Relaxed structures: amorphous Ta52Ba19Ti17Zr12 oxide

A learned potential made each cell by melting and quenching, and DFT then relaxed it at 0 K.

A cell of the glass, with its volume free (Ba6O66Ta16Ti6Zr4), relaxed in r2SCAN+rVV10:
98
Lattice="11.2304 0 0 0 11.2304 0 0 0 11.2304" pbc="T T T"
Ti 7.311 5.767 0.247
Ta 10.223 0.187 0.331
O 2.972 0.655 0.298
O 10.586 4.381 0.344
Ta 5.547 8.196 0.338
O 9.514 1.933 0.604
O 1.813 2.852 0.63
O 5.719 6.293 0.888
O 10.063 8.327 0.945
O 4.046 8.99 1.11
Zr 2.274 9.956 1.219
Ta 8.848 3.553 1.495
Ti 0.629 4.045 1.525
O 7.01 2.751 1.559
O 0.176 10.616 1.565
O 8.647 10.935 1.553
O 8.264 5.377 1.834
O 1.515 5.616 1.774
O 6.541 9.042 1.788
Ta 2.837 1.731 1.972
O 4.552 2.303 2.203
O 1.477 8.353 2.359
O 10.508 3.657 2.731
Ta 10.706 8.669 2.702
Ta 7.505 10.233 2.828
O 2.591 0.136 2.89
O 6.053 0.35 3.121
O 1.736 2.867 3.135
Ti 6.214 2.559 3.229
O 10.863 6.975 3.394
O 8.742 8.825 3.448
O 8.225 2.952 3.504
Ta 1.83 6.576 3.489
O 3.584 6.013 3.747
O 5.589 4.147 3.781
O 10.783 9.813 4.248
O 8.627 0.129 4.321
Ba 8.62 5.827 4.355
O 10.985 1.486 4.479
O 1.18 5.14 4.587
Ta 0.617 3.324 4.728
Ta 9.194 1.935 4.828
O 6.106 6.876 4.803
O 6.621 9.688 4.757
O 1.715 7.829 4.952
O 4.107 9.705 5.031
Ta 5.322 11.201 4.978
O 6.419 1.73 5.123
Ta 4.952 5.338 5.204
O 10.105 3.728 5.333
Ba 1.557 10.64 5.423
O 3.715 1.151 5.511
Ta 9.138 9.646 5.478
Ti 5.291 8.308 5.631
O 6.81 4.563 5.927
O 3.673 4.089 5.955
O 3.914 7.016 5.989
O 8.622 7.889 5.953
O 1.464 2.658 6.254
O 8.864 1.897 6.652
Ta 2.095 7.271 6.785
O 10.512 9.365 6.77
O 8.173 10.611 6.835
Ta 3.394 2.413 6.859
O 5.65 11.119 6.853
O 0.349 6.6 7.093
Zr 6.918 1.555 7.242
O 5.722 8.556 7.341
O 5.25 5.573 7.386
O 2.155 8.929 7.486
O 5.091 2.499 7.64
Zr 9.886 7.558 7.597
O 8.819 5.706 7.682
Ta 7.116 4.96 7.762
O 2.77 6.181 8.283
Zr 6.965 9.858 8.331
O 7.42 3.259 8.423
O 2.76 1.461 8.479
O 8.378 8.513 8.739
O 6.916 0.573 9.003
Ba 9.953 3.289 9.11
Ta 4.434 5.785 9.168
Ba 3.546 10.166 9.172
O 1.191 3.509 9.333
O 6.441 5.652 9.53
O 10.425 7.382 9.62
Ti 1.767 2.088 10.034
O 3.98 4.253 10.017
O 4.221 7.346 10.236
O 5.953 9.401 10.159
O 0.238 1.05 10.294
O 9.482 10.278 10.299
Ti 9.241 8.403 10.493
Ba 5.783 2.404 10.577
Ba 1.407 6.793 10.657
O 1.757 9.334 10.723
O 8.05 4.091 10.95
O 7.702 7.509 11.103

A cell of the glass, with its volume free (Ba6O69Ta18Ti5Zr4), relaxed in r2SCAN+rVV10:
102
Lattice="11.3379 0 0 0 11.3379 0 0 0 11.3379" pbc="T T T"
O 8.583 8.317 0.001
Ta 6.056 0.473 0.205
O 1.453 0.02 0.256
O 9.865 3.38 0.311
Ta 2.803 7.14 0.328
O 4.471 10.764 0.296
O 9.565 0.069 0.728
O 9.968 5.934 0.685
O 2.574 8.921 0.823
O 7.474 6.016 0.852
Ba 6.171 8.46 0.913
Ba 10.951 9.094 0.945
O 1.329 6.283 1.008
Zr 0.243 4.536 1.129
O 6.415 2.09 1.168
Ta 2.898 10.83 1.518
O 0.719 2.375 1.553
O 5.391 4.56 1.609
O 3.207 1.366 1.808
O 6.563 10.859 1.849
O 3.639 6.945 2.346
Ba 9.519 1.874 2.543
Zr 8.732 5.63 2.513
O 7.752 3.807 2.737
O 9.946 7.527 2.845
Ta 6.009 3.002 2.856
O 1.603 4.383 2.917
O 4.076 10.204 2.945
O 1.464 10.567 2.891
O 10.409 4.534 2.977
Zr 2.385 2.521 3.223
Ta 4.608 5.667 3.238
O 5.407 1.324 3.429
O 4.21 3.743 3.444
O 6.333 6.316 3.415
O 6.324 8.865 3.687
Ta 5.884 10.793 3.679
O 10.079 11.057 3.803
O 0.705 1.742 4.176
O 7.521 0.047 4.378
Ti 0.484 4.762 4.454
O 8.578 6.348 4.486
Ta 0.489 11.188 4.513
O 0.512 6.523 4.605
Ba 2.652 8.412 4.65
Ti 7.229 7.669 4.719
Ta 10.23 7.678 4.701
O 6.43 3.284 4.843
O 0.08 9.13 4.837
O 3.192 1.852 4.984
O 4.027 6.019 5.019
O 8.683 8.887 4.998
O 5.038 10.747 5.529
O 1.933 4.38 5.581
Zr 9.014 10.997 5.641
O 2.09 10.76 5.674
O 10.549 4.247 5.781
Ti 3.574 0.433 5.937
O 10.876 0.274 6.183
O 6.562 7.703 6.367
O 8.126 1.446 6.493
Ta 7.136 3.025 6.516
Ta 3.284 5.327 6.714
O 9.894 6.961 6.692
O 7.935 4.671 6.99
Ba 0.835 2.348 7.241
O 2.311 6.799 7.171
Ta 9.867 5.091 7.359
O 8.74 9.977 7.393
O 4.944 5.875 7.627
O 3.757 0.947 7.665
O 5.748 2.688 7.678
O 3.172 3.784 7.842
O 0.303 8.598 7.756
O 0.304 5.374 8.127
Ba 6.27 11.001 8.06
O 9.957 3.214 8.153
Ta 6.265 7.163 8.192
Ta 9.834 8.717 8.346
Ti 0.894 7.04 8.586
O 8.219 7.631 8.692
O 5.416 8.597 8.807
Ta 4.112 2.447 8.958
O 9.209 5.165 9.327
O 8.238 1.564 9.645
O 10.568 7.359 9.69
O 10.116 10.012 9.702
O 2.495 1.869 9.789
Ta 9.144 3.209 9.939
O 6.729 6.27 9.917
O 2.139 7.244 9.898
O 5.304 1.297 9.952
O 10.787 1.501 10.034
O 4.645 3.891 10.161
Ti 9.196 0.107 10.402
O 7.366 3.829 10.538
O 7.287 10.764 10.578
Ta 8.73 6.63 10.658
O 1.081 3.783 10.817
Ta 1.005 1.838 11.044
Ta 5.923 4.905 11.096
O 4.535 6.445 11.269

A cell of the glass, with its volume free (Ba6O66Ta16Ti6Zr4), relaxed in r2SCAN+rVV10:
98
Lattice="11.3214 0 0 0 11.3214 0 0 0 11.3214" pbc="T T T"
O 6.965 7.979 0.022
Ta 7.824 0.844 0.137
Ti 8.83 7.672 0.103
O 0.156 10.857 0.251
O 9.881 2.196 0.449
O 2.705 5.163 0.715
O 10.34 8.641 0.83
O 7.177 2.449 1.011
Ti 1.483 3.601 1.009
Ba 3.517 9.835 1.037
O 6.505 5.176 1.098
O 4.599 7.361 1.508
O 8.808 0.049 1.611
Ti 6.437 6.832 1.682
O 8.396 7.226 1.845
Ti 10.21 10.257 1.894
Ta 3.185 6.234 2.194
O 2.8 3.107 2.444
O 0.351 3.435 2.403
O 2.048 7.724 2.406
O 5.092 0.248 2.476
O 11.279 0.013 2.869
Ba 5.6 3.084 3.039
O 8.678 4.621 2.962
O 2.485 11.026 3.053
Ba 9.55 2.166 3.29
O 9.458 9.419 3.31
O 1.687 5.444 3.393
O 10.555 6.816 3.377
O 4.292 5.462 3.518
O 6.73 6.598 3.467
Ta 8.666 6.297 3.592
Ta 1.664 3.407 3.964
Ta 4.163 11.224 3.995
Ta 0.91 7.149 4.108
O 0.715 9.022 4.325
Ta 1.066 10.93 4.458
O 1.368 1.625 4.696
O 4.888 9.566 4.656
O 7.566 2.679 4.826
O 4.488 1.403 4.991
O 2.9 7.186 5.066
Ta 9.178 9.778 5.136
O 7.774 10.852 5.08
O 0.147 3.921 5.198
O 8.426 7.868 5.159
O 2.891 4.03 5.331
O 5.785 4.52 5.448
O 10.678 10.988 5.438
Ta 4.213 5.49 5.548
O 9.016 5.519 5.495
O 2.622 10.422 5.534
O 0.346 6.533 5.83
Ti 7.628 3.915 6.036
Ta 3.83 8.666 6.034
O 5.072 7.181 6.32
Ti 10.762 5.051 6.423
Ba 6.206 0.601 6.792
O 9.494 3.502 6.9
Ta 8.389 7.105 6.974
O 9.259 9.078 7.074
O 7.259 5.573 7.182
Ba 1.602 2.327 7.344
O 4.676 9.765 7.446
O 7.18 2.867 7.5
O 3.992 5.225 7.521
O 2.527 8.484 7.501
O 8.986 0.68 7.559
O 9.795 6.342 7.917
O 0.362 4.723 8.126
O 7.129 7.75 8.276
Ta 8.888 2.428 8.354
Zr 5.682 6.097 8.365
O 2.484 0.253 8.475
Ta 9.18 10.344 8.568
O 7.258 10.367 8.617
Ta 3.136 9.914 8.729
O 11.115 10.316 8.825
O 10.836 2.003 9.018
O 4.806 7.555 9.442
O 9.151 4.029 9.515
Ba 2.482 6.349 9.471
Ta 10.607 5.345 9.673
O 6.206 4.764 9.758
Zr 6.207 9.113 9.773
O 7.619 2.136 9.899
O 9.173 8.838 9.896
O 0.032 7.078 10.008
O 4.496 10.198 10.027
O 9.271 0.207 10.236
O 2.09 9.021 10.176
Zr 0.064 9.112 10.375
Ta 11.064 1.272 10.764
O 0.384 4.519 10.928
O 9.005 5.934 10.889
Zr 7.553 4.088 10.969
O 6.669 10.793 11.203
O 1.418 2.083 11.313

A cell of the glass, with its volume free (Ba7O70Ta18Ti5Zr4), relaxed in r2SCAN+rVV10:
104
Lattice="11.3091 0 0 0 11.3091 0 0 0 11.3091" pbc="T T T"
Ba 6.055 4.742 0.066
O 2.293 4.231 0.379
O 4.168 6.433 0.772
Ba 4.096 9.017 0.764
O 10.513 9.904 0.761
O 1.955 11.003 0.79
O 7.987 0.258 0.86
O 10.399 1.441 0.955
Ta 2.817 2.273 0.966
O 11.15 4.426 1.19
Zr 8.455 7.298 1.23
Ta 6.131 0.729 1.362
O 4.285 1.013 1.463
O 4.124 3.607 1.726
Ta 9.607 11.197 1.757
Ta 3.166 5.389 1.899
O 1.549 6.604 1.852
Ti 10.14 3.049 1.984
O 8.415 3.682 2.022
O 6.951 6.272 2.128
O 8.412 9.164 2.192
O 5.988 10.288 2.163
O 1.88 2.051 2.447
O 9.803 6.559 2.667
Ba 1.027 9.257 2.686
Ta 0.294 5.455 2.843
O 6.5 1.787 2.855
O 9.219 1.573 3.059
O 1.889 4.628 3.391
O 4.309 5.642 3.437
O 3.349 10.041 3.364
O 10.49 10.817 3.429
Ti 7.757 2.917 3.59
O 10.688 3.83 3.581
Ta 7.039 9.434 3.567
O 5.319 8.164 3.7
Zr 6.157 6.156 3.949
O 8.026 10.878 4.188
Ba 3.883 2.799 4.273
O 6.565 4.125 4.253
O 7.764 7.768 4.341
O 0.159 6.704 4.458
Ti 9.426 6.86 4.586
Ta 9.595 0.666 4.827
Ta 4.02 9.155 4.789
O 2.422 8.011 4.9
O 8.931 5.377 5.232
O 5.92 10.025 5.166
O 8.621 2.317 5.284
O 0.017 1.14 5.478
O 0.632 9.826 5.727
O 5.763 1.586 5.76
Ta 0.799 7.954 5.965
O 9.988 8.039 6.008
O 6.206 6.341 6.075
O 3.846 10.637 6.138
Ba 10.927 3.872 6.44
O 9.432 10.872 6.408
O 3.605 4.203 6.618
Ta 5.766 0.029 6.683
O 4.348 8.195 6.719
Ba 6.932 3.828 6.907
O 0.624 6.348 7.139
Ta 0.147 0.007 7.16
Zr 8.961 9.055 7.483
O 1.79 8.451 7.604
O 7.069 10.165 7.605
Ta 5.683 7.184 7.657
O 10.775 1.527 7.952
Zr 3.359 9.678 8.029
O 1.829 11.267 8.058
O 8.968 4.979 8.227
O 10.75 9.74 8.153
O 4.596 0.112 8.263
O 6.701 1.418 8.28
O 7.384 7.788 8.312
Ta 3.498 4.493 8.381
O 5.318 5.62 8.602
Ti 1.249 6.967 8.801
O 10.012 7.554 8.829
O 1.825 3.765 8.881
O 2.9 6.286 8.881
O 4.781 3.229 9.121
O 5.079 8.643 9.065
Ta 5.299 1.423 9.583
O 8.681 9.785 9.635
Ta 9.679 5.74 9.728
Ba 9.117 1.427 9.845
Ta 6.772 9.365 9.757
O 0.379 5.744 9.94
O 3.013 9.999 9.954
O 1.005 8.346 10.12
O 11.287 11.018 10.091
O 10.274 3.787 10.171
Ta 10.617 9.092 10.188
Ta 1.8 0.146 10.345
O 3.495 1.323 10.371
Ti 0.779 3.887 10.523
O 5.921 10.9 10.574
O 1.245 2.087 10.919
O 8.292 5.752 10.989
O 6.281 2.05 11.14
O 6.914 8.291 11.226
O 9.99 7.572 11.269

A cell of the glass, with its volume free (Ba6O66Ta16Ti6Zr4), relaxed in r2SCAN+rVV10:
98
Lattice="11.1302 0 0 0 11.1302 0 0 0 11.1302" pbc="T T T"
O 2.594 5.872 0.031
O 9.643 10.37 0.005
O 7.741 7.867 0.339
O 4.738 7.567 0.429
O 0.946 3.509 0.602
O 6.791 10.928 0.579
Ti 4.317 5.805 0.669
O 1.057 0.272 0.856
O 9.124 1.709 0.947
O 3.279 1.8 0.851
O 6.483 5.356 1.009
Zr 6.171 8.87 1.043
Ba 10.367 8.013 1.331
Ta 8.621 11.097 1.537
Ti 10.865 4.57 1.626
O 3.995 4.218 1.764
O 9.365 5.563 2.041
Ba 5.614 2.159 2.199
Ta 2.016 1.078 2.332
O 8.002 9.299 2.26
O 3.631 6.447 2.547
O 10.102 10.575 2.587
O 1.004 5.365 2.748
Ti 7.429 5.604 2.653
O 6.111 7.418 2.698
O 7.751 3.706 2.808
O 3.299 10.922 2.75
O 10.469 3.224 2.908
O 5.764 9.791 2.941
O 7.832 0.967 3.065
Ta 2.764 4.652 3.136
O 2.424 2.786 3.258
O 0.914 0.576 3.695
Ta 8.942 2.434 3.67
O 8.266 7.061 3.779
O 6.15 5.283 3.967
Ta 4.827 6.717 4.042
Ta 7.359 8.783 4.015
O 0.597 8.89 4.118
Ti 4.438 10.279 4.086
O 3.799 8.419 4.404
O 4.871 0.98 4.507
Ta 10.629 10.503 4.505
O 3.69 5.176 4.726
O 8.929 9.493 4.814
O 9.825 1.148 4.892
Ba 10.109 5.795 4.906
O 8.58 3.471 5.234
O 6.188 7.581 5.316
O 6.23 10.01 5.342
O 1.747 6.889 5.626
Zr 1.989 8.938 5.644
O 3.606 10.391 5.897
O 0.624 10.494 6.057
O 1.069 4.374 6.234
Ta 4.856 0.875 6.396
O 6.29 2.18 6.537
O 3.441 1.89 6.869
Ta 5.926 8.799 6.9
Ta 7.885 3.322 7.048
Ba 0.616 1.818 7.154
Ta 1.265 5.933 7.174
O 8.794 5.003 7.317
O 10.718 6.821 7.54
O 4.538 7.777 7.472
Ba 4.31 4.203 7.601
O 1.546 8.462 7.648
O 7.505 8.402 7.752
O 5.491 10.602 7.815
O 9.091 2.303 7.917
O 6.692 3.9 8.465
O 10.584 10.318 8.511
O 2.471 5.767 8.612
Ti 11.09 8.635 8.587
O 0.232 4.542 8.726
Zr 9.643 5.661 9.064
O 7.67 0.632 9.343
O 4.914 1.591 9.251
O 1.947 0.254 9.358
O 7.512 6.181 9.479
O 9.588 7.734 9.542
O 2.518 3.077 9.57
Ti 7.74 7.95 9.644
Ba 3.29 8.447 9.624
O 10.756 1.56 9.841
Ta 5.995 11.1 9.761
O 6.189 9.15 9.902
Zr 8.813 2.108 10.115
Ta 3.262 1.344 10.18
O 8.814 4.142 10.221
Ta 1.46 4.612 10.247
O 4.893 4.939 10.181
O 0.741 8.958 10.237
Ta 0.183 10.957 10.307
Ta 6.739 4.488 10.38
O 4.272 10.791 10.718
O 6.811 2.726 10.969
O 11.001 5.665 10.993

A cell of the glass, with its volume free (Ba6O69Ta18Ti5Zr4), relaxed in r2SCAN+rVV10:
102
Lattice="11.4012 0 0 0 11.4012 0 0 0 11.4012" pbc="T T T"
O 6.642 4.745 0.082
Ta 10.286 4.056 0.311
O 1.718 7.072 0.501
Ta 5.838 11.05 0.485
O 0.323 0.526 0.597
Ti 2.085 3.475 0.693
O 4.009 2.998 0.753
O 9.804 9.809 0.802
Zr 9.693 0.616 0.852
Ba 4.529 6.235 0.907
O 7.765 11.123 1.022
O 0.347 4.796 1.304
O 6.149 9.287 1.422
O 8.937 4.809 1.456
Ta 8.022 8.983 1.458
O 2.27 10.877 1.602
O 7.843 7.007 1.663
O 4.936 0.119 2.081
O 2.702 4.716 2.058
O 1.579 2.425 2.347
Ta 1.308 6.335 2.418
Ta 0.984 0.536 2.472
O 10.328 1.386 2.521
O 11.183 7.419 2.696
O 2.819 7.215 2.925
Ti 7.85 5.376 2.962
O 6.024 5.481 3.14
O 8.646 9.215 3.163
O 11.304 10.668 3.397
O 4.03 2.496 3.473
O 7.721 3.747 3.8
Ta 2.536 3.765 3.798
Zr 10.602 8.899 3.897
Ta 4.651 0.479 3.958
O 1.125 5.188 4.001
O 2.387 0.452 4.1
O 6.266 1.404 4.119
Zr 5.666 3.566 4.154
O 8.735 6.175 4.325
O 3.898 4.728 4.62
Ba 4.699 7.496 4.721
Ba 8.841 1.535 4.818
O 1.108 8.786 4.798
O 4.908 10.27 4.776
O 1.645 2.831 5.241
O 9.779 8.791 5.741
Ta 2.083 1.015 5.942
O 4.082 1.274 5.926
Ti 8.289 5.343 5.922
O 5.845 3.159 6.06
O 9.061 3.794 6.241
O 0.169 0.812 6.317
O 6.512 5.852 6.309
Ba 0.098 4.784 6.439
Ta 1.502 8.838 6.564
O 3.159 8.116 6.711
O 2.233 10.66 6.737
O 9.272 6.389 7.049
O 0.338 7.339 7.004
O 9.018 0.411 7.292
Ti 10.039 8.024 7.323
Ta 4.652 2.633 7.443
O 4.111 4.76 7.422
O 2.608 1.924 7.693
O 11.283 9.73 7.822
Ta 10.702 0.204 7.944
Ba 4.556 10.272 7.854
O 5.955 7.968 8.045
Ta 5.954 5.668 8.156
O 5.517 1.296 8.339
O 6.34 3.897 8.425
O 1.481 4.065 8.448
O 10.86 2.132 8.579
O 8.823 8.873 8.665
O 2.071 6.709 8.939
Ba 7.974 2.11 9.115
Ta 3.054 5.085 9.064
O 1.104 0.329 9.187
Ta 1.238 2.298 9.237
O 7.514 6.233 9.216
O 4.021 3.209 9.364
Ta 7.066 8.348 9.486
O 4.657 6.053 9.554
O 11.012 7.706 9.628
O 9.846 11.17 9.866
O 2.779 9.237 9.979
O 6.424 10.011 10.125
Ta 1.454 7.899 10.283
Ta 10.101 9.314 10.307
O 9.563 5.161 10.418
O 2.396 1.777 10.807
Ti 4.435 2.027 10.77
O 0.477 3.187 10.847
O 2.606 4.766 10.882
O 0.53 9.556 10.933
O 4.161 11.399 10.854
O 6.398 7.407 11.001
O 8.66 8.146 10.999
Zr 2.055 11.017 10.982
O 6.181 1.446 11.196
Ta 7.877 5.986 11.265
O 9.349 2.404 11.388
